Relaxed surfaces of TbNi2Ir3 (P6/mmm)

Miller indices refer to the conventional cell with roughly a = 5.2 Å, c = 4.1 Å. A slab's termination, or an adsorbate's site, needn't be the most stable one. Unless it was free, the lattice is the bulk crystal's, which may come from another functional.

A (11-21) slab (30 Ir, 20 Ni and 10 Tb atoms), relaxed in r2SCAN:
60
Lattice="6.5605 0 0 -0.8237 13.0952 0 0 0 26.2736" pbc="T T F"
Ir -0.693 12.964 7.945
Ni -0.313 10.649 8.723
Ni 1.595 12.695 8.744
Ir 1.187 1.874 8.839
Ni 0.1 4.243 8.808
Ni 1.982 6.223 8.783
Ir 4.481 5.274 8.868
Ir 0.781 8.294 8.883
Ir 3.953 11.78 8.855
Tb 4.593 1.84 9
Tb 4.191 8.391 9.066
Ir 2.427 3.971 9.622
Ir 1.948 10.409 9.689
Ir 0.243 2.955 10.933
Ir 3.247 6.136 10.944
Ir -0.208 9.435 10.94
Ir 2.835 12.685 10.935
Ni 2.477 1.8 10.958
Ni 4.527 3.977 10.982
Tb 0.033 6.131 11.043
Ni 2.04 8.314 11.015
Ni 4.108 10.519 10.986
Tb -0.367 12.666 10.962
Ir 4.766 1.704 11.986
Ir 4.305 8.261 12.076
Ir 2.671 0.589 13.114
Ni 0.444 1.694 13.116
Tb 2.461 3.849 13.137
Ir 5.742 3.849 13.137
Tb 2.05 10.397 13.137
Ir 5.33 10.397 13.137
Ni 4.072 12.546 13.118
Ni 4.479 6.005 13.157
Ir 2.252 7.11 13.16
Ni 0.027 8.248 13.155
Ir -0.206 12.533 14.198
Ir 0.157 5.995 14.287
Tb 4.89 1.568 15.23
Ir 1.676 1.563 15.33
Ni 0.396 3.722 15.291
Ir 4.679 4.743 15.34
Ni 2.446 5.899 15.316
Ir 1.264 8.109 15.338
Tb 4.466 8.128 15.311
Ni -0.009 10.275 15.287
Ir 4.307 11.359 15.333
Ni 2.059 12.48 15.259
Ir 2.151 10.385 16.585
Ir 2.496 3.728 16.652
Tb -0.091 12.403 17.208
Tb 0.329 5.859 17.274
Ir 0.442 2.425 17.405
Ir 3.736 5.825 17.435
Ir 0.146 9.014 17.418
Ir 3.318 12.5 17.39
Ni 2.941 1.476 17.49
Ni 4.823 3.456 17.466
Ni 2.504 8.099 17.53
Ni 4.412 10.145 17.551
Ir 4.792 7.83 18.329

A (11-21) slab (15 Ir, 10 Ni and 5 Tb atoms), relaxed in r2SCAN with the first 12 atoms held:
30
Lattice="6.5605 0 0 0.4118 6.5476 0 0 0 25.1842" pbc="T T F"
Tb 0.412 0.387 10.958
Ir 3.692 0.387 10.958
Ni 4.923 2.569 10.958
Ir 0.618 3.661 10.958
Ni 2.873 4.752 10.958
Ir 5.129 4.816 12.047
Ni 4.923 0.516 13.137
Tb 2.873 2.698 13.137
Ir 6.153 2.698 13.137
Ni 0.824 4.881 13.137
Ir 3.079 5.972 13.137
Ir 0.618 0.58 14.226
Ir 0.118 0.111 7.873
Ni 2.405 0.352 8.754
Ni 0.502 2.378 8.754
Ir 4.779 1.259 8.852
Ir 1.556 4.691 8.852
Tb 4.971 4.668 8.986
Ir 2.782 2.612 9.668
Ni 2.879 0.635 15.277
Ir 5.102 1.78 15.339
Ni 0.814 2.833 15.277
Ir 2.097 4.981 15.339
Tb 5.299 4.977 15.258
Ir 2.951 2.771 16.62
Tb 0.713 0.669 17.193
Ir 4.13 0.634 17.409
Ir 0.892 4.082 17.409
Ni 5.267 3.046 17.468
Ni 3.37 5.065 17.468

A (10-10) slab (9 Ir, 6 Ni and 3 Tb atoms), relaxed in r2SCAN with the first 6 atoms held:
18
Lattice="4.0185 0 0 0 5.1858 0 0 0 27.3561" pbc="T T F"
Ir 2.009 0 12.181
Tb 0 2.593 12.181
Ni 0 0 13.678
Ir 2.009 1.296 14.427
Ir 2.009 3.889 14.427
Ni 0 2.593 15.175
Ir 2.009 2.593 7.663
Tb 0 0 7.984
Ni 0 2.593 9.136
Ir 2.009 1.311 9.923
Ir 2.009 3.875 9.923
Ni 0 0 10.736
Tb 0 0 16.633
Ir 2.009 2.593 16.681
Ni 0 2.593 18.309
Ir 2.009 1.256 18.836
Ir 2.009 3.929 18.836
Ni 0 0 19.39

A (20-21) slab (36 Ir, 24 Ni and 12 Tb atoms), relaxed in r2SCAN:
72
Lattice="9.5648 0 0 -2.8116 9.9832 0 0 0 27.1414" pbc="T T F"
Tb 6.671 9.953 8.133
Ni 2.028 8.645 8.362
Ni 3.334 3.637 8.489
Ir 1.065 2.878 8.675
Ir 5.68 2.874 8.747
Ir 4.956 5.506 8.737
Ir -0.307 8.113 8.727
Ir 6.489 0.521 8.764
Ir 4.424 7.928 8.761
Ni 8.105 2.443 9.018
Ni 6.837 7.127 8.958
Tb 3.473 0.937 9.728
Tb 2.044 5.988 9.845
Ni 6.924 4.629 10.013
Ni 5.294 9.589 10.441
Ir 0.272 1.424 10.618
Ir -0.285 3.961 10.582
Ir -0.996 6.436 10.559
Ir -1.875 8.875 10.62
Ir 2.919 8.869 10.62
Ir 4.432 3.973 10.7
Ni 2.062 3.206 10.904
Ni 0.54 8.301 11.047
Tb 6.754 1.966 11.628
Tb 5.43 6.851 11.575
Ni 2.021 0.526 12.184
Ni 0.52 5.565 12.403
Ir 7.686 4.841 12.451
Ir 3.687 2.372 12.585
Ir 2.897 4.859 12.607
Ir 2.231 7.359 12.632
Ir 1.61 9.893 12.613
Ir 6.388 9.895 12.632
Ni 3.994 9.159 12.838
Ni 5.299 4.231 12.988
Tb 0.596 2.828 13.519
Tb -0.872 7.87 13.623
Ni 3.99 6.467 14.153
Ni 5.295 1.538 14.303
Ir 2.901 0.802 14.509
Ir 7.678 0.804 14.528
Ir 7.058 3.338 14.509
Ir 6.392 5.838 14.534
Ir 5.602 8.325 14.556
Ni -0.796 5.133 14.738
Ir 1.603 5.856 14.69
Ni 0.515 0.189 14.958
Tb 2.535 8.731 15.513
Tb 3.858 3.846 15.567
Ni 8.748 2.396 16.095
Ni 7.227 7.491 16.237
Ir 4.857 6.724 16.442
Ir 1.599 1.822 16.521
Ir 6.37 1.828 16.522
Ir -0.548 9.273 16.523
Ir 0.72 4.261 16.582
Ir 0.009 6.736 16.56
Ni 3.995 1.108 16.701
Ni 2.365 6.068 17.128
Tb 7.245 4.709 17.296
Tb 5.816 9.76 17.414
Ni 1.183 8.255 18.123
Ni 2.452 3.571 18.183
Ir 5.612 0.193 18.377
Ir 0.031 2.584 18.414
Ir 4.865 2.769 18.381
Ir 4.332 5.191 18.404
Ir 3.609 7.823 18.395
Ir -1.341 7.82 18.467
Ni 5.955 7.061 18.653
Ni 7.261 2.053 18.779
Tb 2.618 0.744 19.009

A (10-11) slab (15 Ir, 10 Ni and 5 Tb atoms), relaxed in r2SCAN with the first 11 atoms held:
30
Lattice="5.1858 0 0 2.5929 6.0264 0 0 0 29.3551" pbc="T T F"
Ir 2.593 4.019 12.182
Ni 5.186 0.448 12.681
Ir 1.296 2.346 13.679
Ir 3.889 2.346 13.679
Tb 5.186 5.359 13.679
Ni 2.593 4.244 14.678
Ir 5.186 0.673 15.177
Ni 5.186 3.128 15.676
Tb 2.593 2.012 16.674
Ir 3.889 5.025 16.674
Ir 6.482 5.025 16.674
Ir 3.922 2.988 7.762
Ir 6.45 2.988 7.762
Tb 5.186 0.088 8.032
Ni 5.186 4.834 8.716
Ir 2.593 1.302 9.113
Ni 2.593 3.79 9.699
Tb 5.186 2.699 10.722
Ir 3.896 5.697 10.696
Ir 6.476 5.697 10.696
Ni 2.593 1.595 11.631
Ni 5.186 0.903 17.667
Ir 5.186 3.352 18.199
Ni 5.186 5.822 18.62
Tb 2.593 4.657 19.556
Ir 1.251 1.627 19.732
Ir 3.935 1.627 19.732
Ni 5.186 3.578 20.683
Ir 5.186 5.941 21.052
Ni 2.593 2.407 21.553

A (0001) slab (12 Ir, 8 Ni and 4 Tb atoms), relaxed in r2SCAN with the first 12 atoms held:
24
Lattice="5.1858 0 0 -2.5929 4.491 0 0 0 29.4446" pbc="T T F"
Ir 2.593 0 11.708
Ir -1.296 2.246 11.708
Ir 1.296 2.246 11.708
Tb 0 0 13.718
Ni 2.593 1.497 13.718
Ni 0 2.994 13.718
Ir 2.593 0 15.727
Ir -1.296 2.246 15.727
Ir 1.296 2.246 15.727
Tb 0 0 17.736
Ni 2.593 1.497 17.736
Ni 0 2.994 17.736
Ir 2.593 0 7.743
Ir -1.296 2.246 7.743
Ir 1.296 2.246 7.743
Tb 0 0 9.52
Ni 2.593 1.497 9.721
Ni 0 2.994 9.721
Ir 2.593 0 19.759
Ir -1.296 2.246 19.759
Ir 1.296 2.246 19.759
Tb 0 0 21.382
Ni 2.593 1.497 21.75
Ni 0 2.994 21.75

A (21-32) slab (48 Ir, 32 Ni and 16 Tb atoms), relaxed in r2SCAN:
96
Lattice="6.5605 0 0 3.2755 22.0032 0 0 0 25.7533" pbc="T T F"
Ir 0.782 1.966 7.863
Tb 4.028 1.954 8.124
Ni 6.207 4.037 8.193
Ni 7.798 15.123 8.195
Ir 5.434 16.131 8.39
Ir 3.734 4.982 8.465
Ni 3.218 17.018 8.54
Ir 9.637 21.633 8.456
Ni 1.558 6.02 8.591
Ir 8.068 10.4 8.551
Ir 8.726 19.363 8.946
Ir 7.001 8.294 9.125
Tb 5.209 19.336 9.178
Tb 3.639 8.278 9.285
Ni 5.762 10.506 9.38
Ir 7.493 17.153 9.429
Ir 5.8 6.081 9.477
Ni 7.438 21.396 9.483
Ir 1.899 0.473 9.582
Ir 3.408 11.346 9.732
Ni 7.684 12.547 9.652
Ni 6.181 1.54 9.991
Ir 6.543 14.695 10.194
Ir 4.984 3.703 10.327
Tb 1.606 3.733 10.376
Tb 3.262 14.669 10.362
Ni 5.305 16.837 10.695
Ni 3.714 5.788 10.825
Ir 5.437 12.5 10.781
Ir 1.443 6.823 10.932
Ir 3.023 17.853 10.863
Ir 3.9 1.405 11.009
Ni 7.372 19.055 11.043
Ni 5.773 7.897 11.298
Ir 4.598 10.075 11.594
Tb 7.719 10.13 11.604
Ir 6.085 21.124 11.589
Tb 9.434 21.065 11.626
Ni 1.567 1.253 11.944
Ni 3.296 12.171 12.066
Ir 7.631 13.298 12.091
Ir 5.099 18.796 12.187
Ir 5.943 2.376 12.312
Ir 3.464 7.82 12.252
Ni 3.684 3.421 12.474
Ni 5.382 14.357 12.462
Ir 4.088 16.47 12.793
Tb 7.377 16.521 12.756
Ir 2.463 5.537 12.96
Tb 5.734 5.485 12.997
Ni 1.169 7.65 13.291
Ni 2.867 18.586 13.279
Ir 7.168 19.631 13.441
Ir 3.087 14.187 13.502
Ir 1.452 3.211 13.567
Ir 5.481 8.709 13.662
Ni 3.255 9.836 13.687
Ni 4.984 20.754 13.81
Tb 3.678 0.942 14.127
Tb 5.392 11.877 14.149
Ir 0.466 0.883 14.164
Ir 1.952 11.931 14.159
Ni 7.339 14.11 14.455
Ni 5.74 2.951 14.711
Ir 9.211 20.602 14.745
Ir 5.108 15.184 14.822
Ir 3.528 4.153 14.89
Ni 2.837 16.219 14.928
Ir 7.675 9.507 14.973
Ni 1.246 5.17 15.058
Tb 3.289 7.338 15.391
Tb 4.945 18.274 15.378
Ir 8.127 18.304 15.427
Ir 6.568 7.312 15.56
Ni 6.93 20.467 15.763
Ir 3.143 10.661 16.021
Ni 5.427 9.46 16.102
Ir 4.652 21.534 16.171
Ni 5.673 0.611 16.27
Ir 5.618 4.854 16.324
Ir 7.312 15.925 16.276
Ni 7.35 11.5 16.374
Tb 2.912 13.729 16.469
Tb 1.342 2.67 16.576
Ir 6.11 13.713 16.628
Ir 4.386 2.644 16.807
Ni 3.333 4.989 17.213
Ir 5.043 11.607 17.202
Ni 4.993 15.987 17.162
Ir 3.474 0.374 17.297
Ir 2.817 17.025 17.289
Ir 1.117 5.875 17.363
Ni 5.313 6.884 17.558
Ni 6.905 17.97 17.56
Tb 9.083 20.053 17.629
Ir 5.769 20.041 17.89

A (30-31) slab (48 Ir, 32 Ni and 16 Tb atoms), relaxed in r2SCAN:
96
Lattice="10.3716 0 0 2.5929 12.8648 0 0 0 26.6026" pbc="T T F"
Ir 2.584 2.113 7.83
Ni 5.164 12.39 8.322
Ni 7.726 8.008 8.473
Ir 9.142 10.027 8.47
Ir 11.624 10.009 8.476
Ir 3.949 10.112 8.504
Ir 6.414 10.138 8.485
Ni 2.636 7.946 8.627
Tb 10.483 3.736 8.738
Tb 5.066 3.754 8.723
Ni 10.378 12.178 8.74
Ir 2.588 5.58 9.038
Ir 7.782 5.708 9.084
Ni 2.505 11.899 9.495
Ni 7.876 11.873 9.549
Ir 1.272 1.098 9.739
Ir 3.916 1.084 9.716
Ir 6.528 1.166 9.786
Ir 9.026 1.171 9.804
Ni 7.769 3.276 9.762
Ni 2.604 3.222 9.999
Tb 10.347 7.641 9.954
Tb 5.207 7.671 9.97
Ir 7.787 9.431 10.526
Ir 2.585 9.508 10.578
Ni 2.579 7.077 11.092
Tb 5.173 11.368 11.098
Ni 5.117 2.73 11.228
Ir 1.298 4.947 11.219
Ir 6.474 4.904 11.155
Ir 9.075 4.89 11.163
Ir 3.885 4.96 11.222
Ni 7.79 7.033 11.209
Ni 10.436 2.708 11.268
Tb 10.39 11.259 11.257
Ir 10.328 0.239 11.798
Ir 5.234 0.293 11.805
Tb 7.771 2.203 12.558
Ir 3.891 8.589 12.629
Ir 6.471 8.644 12.607
Ir 9.076 8.66 12.635
Ni 7.748 10.79 12.563
Tb 2.603 2.127 12.662
Ni 5.242 6.488 12.726
Ni 10.314 6.5 12.691
Ir 11.667 8.608 12.655
Ni 2.627 10.742 12.688
Ir 5.198 4.072 13.295
Ir 10.359 4.089 13.307
Ni 5.244 1.661 13.912
Ni 10.315 1.674 13.876
Tb 2.583 6.035 13.941
Ni 5.152 10.284 13.914
Ir 6.484 12.418 13.948
Tb 7.787 5.959 14.044
Ni 10.402 10.237 14.04
Ir 3.888 12.437 13.973
Ir 9.074 12.367 13.968
Ir 11.679 12.383 13.995
Ir 5.229 7.923 14.804
Ir 10.323 7.869 14.798
Ni 5.121 5.454 15.335
Tb 7.76 9.767 15.345
Ni 7.768 1.128 15.394
Ir 1.301 3.201 15.38
Ir 3.888 3.215 15.383
Ir 6.482 3.271 15.44
Ir 9.083 3.257 15.448
Ni 10.441 5.432 15.375
Ni 2.607 1.085 15.511
Tb 2.606 9.658 15.504
Ir 5.194 11.518 16.025
Ir 10.363 11.595 16.077
Tb 5.211 0.52 16.649
Tb 10.351 0.49 16.633
Ni 2.582 4.94 16.604
Ni 7.788 4.886 16.841
Ir 6.531 6.99 16.798
Ir 9.029 6.995 16.817
Ir 3.914 7.063 16.864
Ir 11.641 7.077 16.887
Ni 5.274 9.127 17.108
Ni 10.274 9.154 17.054
Ir 7.776 2.453 17.519
Ir 2.598 2.581 17.565
Tb 5.074 4.425 17.865
Tb 10.492 4.407 17.88
Ni 7.772 8.849 17.862
Ni 2.55 0.215 17.975
Ni 7.831 0.154 18.13
Ir 3.829 10.914 18.099
Ir 11.736 10.888 18.118
Ir 6.527 11.017 18.127
Ir 9.008 10.999 18.133
Ni 2.614 8.636 18.281
Ir 2.602 6.048 18.773

A (21-31) slab (42 Ir, 28 Ni and 14 Tb atoms), relaxed in r2SCAN:
84
Lattice="9.5648 0 0 -3.9415 12.515 0 0 0 26.3257" pbc="T T F"
Ir 5.793 10.306 7.787
Ni 6.18 5.913 8.082
Ni 4.123 12 8.126
Ir 5.84 0.157 8.518
Ir 3.918 6.43 8.532
Ir 0.922 0.135 8.58
Ir -1.068 6.434 8.616
Tb 4.807 3.187 8.791
Tb 2.943 9.381 8.751
Ni 1.386 6.735 8.896
Ni 3.329 0.528 8.962
Ir 1.634 2.367 9.298
Ni 0.09 4.402 9.426
Ir -0.268 8.61 9.374
Ni -1.856 10.563 9.352
Ir 2.512 4.764 9.866
Ir 0.526 11.027 9.863
Ir 7.212 4.826 9.991
Tb 6.242 8.021 10.088
Ir 5.28 11.067 10.129
Tb 8.226 1.667 10.156
Ni 4.811 5.404 10.599
Ni 2.867 11.622 10.554
Ir 5.05 0.91 10.812
Ir 3.034 7.17 10.809
Ni 3.346 2.717 11.096
Ni 1.406 9.041 11.126
Ir 0.952 3.304 11.523
Tb 1.991 0.14 11.583
Ir 5.774 3.289 11.572
Tb 0.036 6.438 11.587
Ir 3.798 9.549 11.617
Ir -1.001 9.643 11.596
Ni 8.152 3.848 12.116
Ni 6.17 10.114 12.184
Ir 6.51 5.677 12.342
Ir 4.47 11.921 12.44
Ni 4.774 7.464 12.637
Ni 6.74 1.238 12.69
Ir -0.42 1.801 13.163
Ir 4.362 1.801 13.163
Tb 3.382 4.903 13.159
Ir -2.391 8.058 13.163
Ir 2.391 8.058 13.163
Tb 1.4 11.213 13.166
Ni 1.984 2.363 13.636
Ni 0.008 8.652 13.689
Ir 0.312 4.195 13.886
Ir -1.727 10.439 13.983
Ni -1.387 6.002 14.141
Ni -3.37 12.268 14.209
Tb 6.733 3.461 14.743
Ir 5.783 6.473 14.73
Ir 0.985 6.567 14.708
Tb 4.746 9.678 14.739
Ir 2.95 0.312 14.753
Ir 7.772 0.297 14.803
Ni 5.378 0.884 15.23
Ni 3.376 7.075 15.2
Ir 3.674 2.691 15.514
Ir 1.749 8.946 15.516
Ni -0.029 10.712 15.726
Ni 1.915 4.494 15.772
Tb 0.498 1.934 16.169
Ir -0.497 5.049 16.196
Tb -1.46 8.095 16.238
Ir -2.43 11.29 16.335
Ir 4.256 5.089 16.462
Ir 2.27 11.352 16.459
Ni 4.692 11.714 16.9
Ir 7.09 1.234 17.028
Ni 6.638 5.553 16.974
Ir 5.051 7.506 16.952
Ni 5.395 3.073 17.363
Ni 3.397 9.381 17.43
Tb 3.917 0.414 17.535
Tb 1.84 6.735 17.575
Ir 7.802 3.466 17.746
Ir 5.851 9.682 17.71
Ir 2.883 3.444 17.807
Ir 0.864 9.686 17.794
Ni 0.66 4.116 18.2
Ni -1.398 10.203 18.243
Ir -1.01 5.81 18.539

A (11-22) slab (21 Ir, 14 Ni and 7 Tb atoms), relaxed in r2SCAN:
42
Lattice="6.5605 0 0 0 8.9821 0 0 0 26.4974" pbc="T T F"
Ir 2.362 6.611 7.83
Ni 4.452 1.414 8.588
Ir 1.249 4.475 8.614
Ni 4.44 7.54 8.552
Tb 4.63 4.62 8.807
Ir 0.149 2.378 9.293
Ir 0.241 6.739 9.255
Ir 5.859 0.012 9.944
Ni 2.478 2.925 10
Ni 2.472 5.986 10.152
Tb 2.447 8.949 10.179
Ir 4.696 2.251 10.836
Ir 4.728 6.787 10.877
Ni 0.439 7.481 11.631
Ni 0.42 1.523 11.651
Tb 0.445 4.48 11.682
Ir 3.728 4.483 11.674
Ir 2.679 2.225 12.445
Ir 2.676 6.728 12.483
Ni 4.923 2.95 13.249
Ni 4.923 5.988 13.249
Ir 1.643 8.977 13.249
Tb 4.923 8.974 13.249
Ir 0.609 6.728 14.015
Ir 0.606 2.225 14.053
Ni 2.865 1.523 14.846
Tb 2.84 4.48 14.815
Ir 6.117 4.483 14.823
Ni 2.846 7.481 14.866
Ir 5.117 6.787 15.621
Ir 5.15 2.251 15.662
Ni 0.813 5.986 16.345
Tb 0.838 8.949 16.319
Ni 0.807 2.925 16.498
Ir 3.987 0.012 16.554
Ir 3.136 2.378 17.205
Ir 3.044 6.739 17.243
Tb 5.215 4.62 17.691
Ni 5.394 1.414 17.909
Ir 2.036 4.475 17.883
Ni 5.405 7.54 17.946
Ir 0.923 6.611 18.668
